Relaxed structures from a DFT study of atomic H adsorbed on Rh(111) precovered with 9.9 O per nm²

They can include metastable forms and reference structures, such as a clean host or a free molecule. Learned potentials proposed many of the starting structures, and made any amorphous part.

A slab (HO10Rh64), relaxed in rev-vdW-DF2 with the first 32 atoms held:
75
Lattice="10.7803 0 0 -5.3901 9.336 0 0 0 20" pbc="T T F"
Rh 0 1.556 6
Rh 2.695 1.556 6
Rh 5.39 1.556 6
Rh 8.085 1.556 6
Rh -1.347 3.89 6
Rh 1.347 3.89 6
Rh 4.043 3.89 6
Rh 6.738 3.89 6
Rh -2.695 6.224 6
Rh 0 6.224 6
Rh 2.695 6.224 6
Rh 5.39 6.224 6
Rh -4.043 8.558 6
Rh -1.348 8.558 6
Rh 1.348 8.558 6
Rh 4.043 8.558 6
Rh 1.347 0.778 8.2
Rh 4.043 0.778 8.2
Rh 6.738 0.778 8.2
Rh 9.433 0.778 8.2
Rh 0 3.112 8.2
Rh 2.695 3.112 8.2
Rh 5.39 3.112 8.2
Rh 8.085 3.112 8.2
Rh -1.347 5.446 8.2
Rh 1.347 5.446 8.2
Rh 4.043 5.446 8.2
Rh 6.738 5.446 8.2
Rh -2.695 7.78 8.2
Rh 0 7.78 8.2
Rh 2.695 7.78 8.2
Rh 5.39 7.78 8.2
Rh 2.691 0.009 10.361
Rh 8.091 0.012 10.357
Rh 10.778 -0.001 10.393
Rh 1.354 2.324 10.358
Rh 4.055 2.341 10.371
Rh 6.731 2.341 10.376
Rh 9.426 2.337 10.38
Rh -2.682 4.675 10.382
Rh 0.008 4.66 10.384
Rh 2.679 4.674 10.375
Rh 5.391 4.656 10.376
Rh -1.349 7.011 10.384
Rh 1.353 7.001 10.378
Rh 4.057 7.001 10.356
Rh 6.738 6.993 10.38
Rh -0.001 9.319 10.37
Rh -0.007 1.494 12.609
Rh 8.082 1.541 12.61
Rh 2.669 1.551 12.622
Rh 5.372 1.587 12.629
Rh 1.348 3.898 12.638
Rh 4.05 3.876 12.637
Rh 2.643 6.237 12.625
Rh 5.368 6.248 12.611
Rh 0.043 6.26 12.57
Rh 1.322 8.522 12.632
Rh -4.106 8.595 12.604
Rh -1.352 8.565 12.644
Rh 4.064 8.577 12.622
Rh 6.675 3.866 12.657
Rh -1.341 3.888 12.759
Rh -2.707 6.247 12.761
H 10.765 0.019 13.689
O 6.724 0.753 13.83
O 4.004 5.464 13.829
O 4.029 0.794 13.852
O 0.046 3.001 13.865
O 2.692 3.107 13.855
O 8.025 3.054 13.866
O 6.646 5.437 13.869
O -1.195 5.545 13.879
O 2.724 7.805 13.861
O -2.777 7.888 13.869

A slab (HO10Rh64), relaxed in rev-vdW-DF2 with the first 32 atoms held:
75
Lattice="10.7803 0 0 -5.3901 9.336 0 0 0 20" pbc="T T F"
Rh 0 1.556 6
Rh 2.695 1.556 6
Rh 5.39 1.556 6
Rh 8.085 1.556 6
Rh -1.347 3.89 6
Rh 1.347 3.89 6
Rh 4.043 3.89 6
Rh 6.738 3.89 6
Rh -2.695 6.224 6
Rh 0 6.224 6
Rh 2.695 6.224 6
Rh 5.39 6.224 6
Rh -4.043 8.558 6
Rh -1.348 8.558 6
Rh 1.348 8.558 6
Rh 4.043 8.558 6
Rh 1.347 0.778 8.2
Rh 4.043 0.778 8.2
Rh 6.738 0.778 8.2
Rh 9.433 0.778 8.2
Rh 0 3.112 8.2
Rh 2.695 3.112 8.2
Rh 5.39 3.112 8.2
Rh 8.085 3.112 8.2
Rh -1.347 5.446 8.2
Rh 1.347 5.446 8.2
Rh 4.043 5.446 8.2
Rh 6.738 5.446 8.2
Rh -2.695 7.78 8.2
Rh 0 7.78 8.2
Rh 2.695 7.78 8.2
Rh 5.39 7.78 8.2
Rh 1.347 2.334 10.324
Rh 6.739 2.336 10.337
Rh -1.349 7.005 10.323
Rh 4.044 7.004 10.338
Rh 8.098 0.005 10.384
Rh 10.777 -0.001 10.408
Rh 4.043 2.33 10.379
Rh 9.431 2.327 10.41
Rh -0.009 4.662 10.357
Rh 2.692 4.663 10.391
Rh 5.402 4.675 10.383
Rh 8.079 4.666 10.412
Rh 1.346 6.994 10.392
Rh 6.738 6.996 10.407
Rh -2.698 9.333 10.352
Rh 0.003 9.33 10.38
Rh 5.299 1.507 12.631
Rh 2.702 1.576 12.562
Rh 3.958 3.847 12.608
Rh 1.349 3.87 12.578
Rh -0.022 6.246 12.578
Rh 1.263 8.516 12.609
Rh -1.331 8.567 12.559
Rh -0.016 1.546 12.661
Rh 8.059 1.525 12.687
Rh 6.695 3.899 12.683
Rh -2.713 6.225 12.661
Rh 2.653 6.205 12.655
Rh 5.394 6.199 12.683
Rh -4.027 8.576 12.729
Rh 4.021 8.589 12.68
Rh -1.36 3.893 12.75
H 1.294 5.415 13.55
O 5.28 3.066 13.844
O 6.636 0.709 13.85
O 1.437 0.869 13.862
O 0.079 3.107 13.872
O 8.03 3.087 13.897
O 4.008 5.379 13.855
O -1.317 5.527 13.876
O -2.575 7.822 13.858
O 2.621 7.791 13.85
O 5.366 7.771 13.887

A slab (HO10Rh64), relaxed in rev-vdW-DF2 with the first 32 atoms held:
75
Lattice="10.7803 0 0 -5.3901 9.336 0 0 0 20" pbc="T T F"
Rh 0 1.556 6
Rh 2.695 1.556 6
Rh 5.39 1.556 6
Rh 8.085 1.556 6
Rh -1.347 3.89 6
Rh 1.347 3.89 6
Rh 4.043 3.89 6
Rh 6.738 3.89 6
Rh -2.695 6.224 6
Rh 0 6.224 6
Rh 2.695 6.224 6
Rh 5.39 6.224 6
Rh -4.043 8.558 6
Rh -1.348 8.558 6
Rh 1.348 8.558 6
Rh 4.043 8.558 6
Rh 1.347 0.778 8.2
Rh 4.043 0.778 8.2
Rh 6.738 0.778 8.2
Rh 9.433 0.778 8.2
Rh 0 3.112 8.2
Rh 2.695 3.112 8.2
Rh 5.39 3.112 8.2
Rh 8.085 3.112 8.2
Rh -1.347 5.446 8.2
Rh 1.347 5.446 8.2
Rh 4.043 5.446 8.2
Rh 6.738 5.446 8.2
Rh -2.695 7.78 8.2
Rh 0 7.78 8.2
Rh 2.695 7.78 8.2
Rh 5.39 7.78 8.2
Rh 5.389 4.669 10.34
Rh 5.378 0.004 10.366
Rh -1.347 2.332 10.394
Rh 1.347 2.332 10.356
Rh 4.046 2.332 10.387
Rh 6.752 2.342 10.379
Rh 0.001 4.678 10.352
Rh 2.69 4.652 10.362
Rh 8.082 4.659 10.403
Rh -1.357 6.994 10.357
Rh 1.348 6.999 10.381
Rh 4.051 7.013 10.378
Rh 6.731 6.999 10.408
Rh -5.374 9.334 10.374
Rh -2.681 9.332 10.359
Rh 2.688 9.329 10.358
Rh 2.67 6.204 12.534
Rh 5.319 1.547 12.612
Rh 2.724 1.567 12.571
Rh -1.378 3.856 12.641
Rh 1.335 3.922 12.564
Rh 0.041 6.226 12.649
Rh 1.347 8.536 12.624
Rh -4.069 8.563 12.64
Rh 4.049 8.557 12.585
Rh 0.017 1.565 12.739
Rh 8.088 1.585 12.652
Rh 3.927 3.877 12.673
Rh 6.701 3.865 12.685
Rh -2.723 6.227 12.746
Rh 5.315 6.264 12.686
Rh -1.324 8.588 12.665
H 2.723 7.761 13.549
O 6.7 0.801 13.82
O -1.306 5.4 13.844
O 9.408 0.704 13.878
O 1.467 0.814 13.857
O 5.285 3.065 13.862
O 0.079 3.199 13.862
O 6.659 5.436 13.881
O 3.892 5.46 13.883
O -2.719 7.85 13.863
O 0.03 7.771 13.879

A slab (HO10Rh64), relaxed in rev-vdW-DF2 with the first 32 atoms held:
75
Lattice="10.7803 0 0 -5.3901 9.336 0 0 0 20" pbc="T T F"
Rh 0 1.556 6
Rh 2.695 1.556 6
Rh 5.39 1.556 6
Rh 8.085 1.556 6
Rh -1.347 3.89 6
Rh 1.347 3.89 6
Rh 4.043 3.89 6
Rh 6.738 3.89 6
Rh -2.695 6.224 6
Rh 0 6.224 6
Rh 2.695 6.224 6
Rh 5.39 6.224 6
Rh -4.043 8.558 6
Rh -1.348 8.558 6
Rh 1.348 8.558 6
Rh 4.043 8.558 6
Rh 1.347 0.778 8.2
Rh 4.043 0.778 8.2
Rh 6.738 0.778 8.2
Rh 9.433 0.778 8.2
Rh 0 3.112 8.2
Rh 2.695 3.112 8.2
Rh 5.39 3.112 8.2
Rh 8.085 3.112 8.2
Rh -1.347 5.446 8.2
Rh 1.347 5.446 8.2
Rh 4.043 5.446 8.2
Rh 6.738 5.446 8.2
Rh -2.695 7.78 8.2
Rh 0 7.78 8.2
Rh 2.695 7.78 8.2
Rh 5.39 7.78 8.2
Rh 1.343 2.334 10.341
Rh 0.002 0.001 10.395
Rh 2.709 0 10.38
Rh 8.081 0.008 10.388
Rh 4.015 2.313 10.387
Rh 6.759 2.327 10.353
Rh 9.435 2.317 10.38
Rh -2.668 4.678 10.37
Rh 0.005 4.664 10.396
Rh 2.672 4.683 10.38
Rh 5.393 4.683 10.36
Rh -1.352 6.989 10.361
Rh 1.36 7.002 10.386
Rh 4.053 7.008 10.36
Rh 6.729 7.009 10.375
Rh -0.003 9.313 10.386
H 5.343 3.147 11.455
Rh 5.338 1.548 12.628
Rh -1.341 3.949 12.627
Rh -2.68 6.206 12.627
Rh -0.006 6.186 12.586
Rh 2.69 6.232 12.641
Rh 5.39 6.268 12.634
Rh -4.107 8.544 12.625
Rh 4.07 8.587 12.585
Rh -0.051 1.548 12.681
Rh 2.694 1.522 12.695
Rh 8.082 1.55 12.659
Rh 1.352 3.932 12.67
Rh 4.059 3.867 12.678
Rh 6.715 3.889 12.666
Rh -1.354 8.561 12.65
Rh 1.337 8.555 12.751
O -2.724 7.782 13.837
O 1.299 0.731 13.882
O 6.656 0.856 13.886
O 2.712 3.107 13.887
O 8.104 3.131 13.852
O -0.025 3.156 13.866
O 4.043 5.455 13.857
O 6.732 5.471 13.857
O -0.044 7.649 13.873
O 2.819 7.819 13.867

A slab (HO10Rh64), relaxed in rev-vdW-DF2 with the first 32 atoms held:
75
Lattice="10.7803 0 0 -5.3901 9.336 0 0 0 20" pbc="T T F"
Rh 0 1.556 6
Rh 2.695 1.556 6
Rh 5.39 1.556 6
Rh 8.085 1.556 6
Rh -1.347 3.89 6
Rh 1.347 3.89 6
Rh 4.043 3.89 6
Rh 6.738 3.89 6
Rh -2.695 6.224 6
Rh 0 6.224 6
Rh 2.695 6.224 6
Rh 5.39 6.224 6
Rh -4.043 8.558 6
Rh -1.348 8.558 6
Rh 1.348 8.558 6
Rh 4.043 8.558 6
Rh 1.347 0.778 8.2
Rh 4.043 0.778 8.2
Rh 6.738 0.778 8.2
Rh 9.433 0.778 8.2
Rh 0 3.112 8.2
Rh 2.695 3.112 8.2
Rh 5.39 3.112 8.2
Rh 8.085 3.112 8.2
Rh -1.347 5.446 8.2
Rh 1.347 5.446 8.2
Rh 4.043 5.446 8.2
Rh 6.738 5.446 8.2
Rh -2.695 7.78 8.2
Rh 0 7.78 8.2
Rh 2.695 7.78 8.2
Rh 5.39 7.78 8.2
Rh 2.693 0.007 10.345
Rh 1.358 2.342 10.344
Rh -0.002 0.004 10.384
Rh 8.087 0.008 10.362
Rh -1.342 2.332 10.392
Rh 4.048 2.333 10.383
Rh 6.732 2.334 10.379
Rh -2.689 4.675 10.353
Rh -0.007 4.664 10.372
Rh 2.683 4.668 10.372
Rh 5.398 4.655 10.352
Rh -1.344 7.011 10.41
Rh 1.349 7.006 10.396
Rh 4.048 6.994 10.376
Rh 6.732 6.998 10.377
Rh 0 9.317 10.379
Rh 0.043 1.538 12.553
Rh 5.351 1.604 12.622
Rh 8.111 1.556 12.641
Rh 1.317 3.831 12.64
Rh -1.353 3.887 12.643
Rh 4.067 3.869 12.554
Rh 5.361 6.229 12.638
Rh 0.002 6.282 12.648
Rh -4.102 8.564 12.552
Rh 4.103 8.568 12.6
Rh 2.664 1.636 12.657
Rh 6.723 3.839 12.68
Rh 2.696 6.199 12.73
Rh 1.329 8.55 12.654
Rh -1.369 8.604 12.685
Rh -2.716 6.261 12.778
H 9.547 0.774 13.594
O 6.702 0.793 13.835
O 4.007 0.871 13.885
O 1.259 2.285 13.936
O 8.117 3.087 13.881
O 4.065 5.321 13.857
O -1.286 5.45 13.866
O 1.304 5.391 13.861
O 6.658 5.427 13.868
O 2.776 7.845 13.855
O -2.821 7.917 13.873

A slab (O10Rh64), relaxed in rev-vdW-DF2 with the first 32 atoms held:
74
Lattice="10.7803 0 0 -5.3901 9.336 0 0 0 20" pbc="T T F"
Rh 0 1.556 6
Rh 2.695 1.556 6
Rh 5.39 1.556 6
Rh 8.085 1.556 6
Rh -1.347 3.89 6
Rh 1.347 3.89 6
Rh 4.043 3.89 6
Rh 6.738 3.89 6
Rh -2.695 6.224 6
Rh 0 6.224 6
Rh 2.695 6.224 6
Rh 5.39 6.224 6
Rh -4.043 8.558 6
Rh -1.348 8.558 6
Rh 1.348 8.558 6
Rh 4.043 8.558 6
Rh 1.347 0.778 8.2
Rh 4.043 0.778 8.2
Rh 6.738 0.778 8.2
Rh 9.433 0.778 8.2
Rh 0 3.112 8.2
Rh 2.695 3.112 8.2
Rh 5.39 3.112 8.2
Rh 8.085 3.112 8.2
Rh -1.347 5.446 8.2
Rh 1.347 5.446 8.2
Rh 4.043 5.446 8.2
Rh 6.738 5.446 8.2
Rh -2.695 7.78 8.2
Rh 0 7.78 8.2
Rh 2.695 7.78 8.2
Rh 5.39 7.78 8.2
Rh 1.346 2.336 10.325
Rh 6.739 2.337 10.338
Rh -1.348 7.003 10.325
Rh 4.044 7.005 10.338
Rh -2.701 9.332 10.35
Rh 8.098 0.006 10.383
Rh 10.775 -0.001 10.412
Rh 4.043 2.328 10.376
Rh 9.431 2.327 10.409
Rh -0.006 4.664 10.351
Rh 2.696 4.664 10.378
Rh 5.403 4.675 10.383
Rh 8.079 4.668 10.412
Rh 1.348 6.997 10.377
Rh 6.736 6.996 10.408
Rh 0.001 9.332 10.377
Rh 5.3 1.508 12.627
Rh 2.697 1.572 12.558
Rh 3.948 3.842 12.603
Rh 1.356 3.896 12.558
Rh 0.002 6.24 12.56
Rh 2.604 6.176 12.63
Rh 1.255 8.509 12.604
Rh -1.338 8.565 12.555
Rh 8.067 1.525 12.691
Rh -0.012 1.556 12.665
Rh -1.347 3.9 12.741
Rh 6.7 3.905 12.687
Rh -2.708 6.223 12.666
Rh 5.372 6.194 12.689
Rh -4.04 8.569 12.742
Rh 4.007 8.573 12.687
O 6.64 0.705 13.844
O 5.279 3.071 13.837
O 3.945 5.373 13.845
O 2.586 7.74 13.839
O 1.429 0.871 13.862
O 0.114 3.149 13.859
O 8.04 3.092 13.893
O -1.265 5.537 13.863
O -2.578 7.816 13.858
O 5.348 7.761 13.892
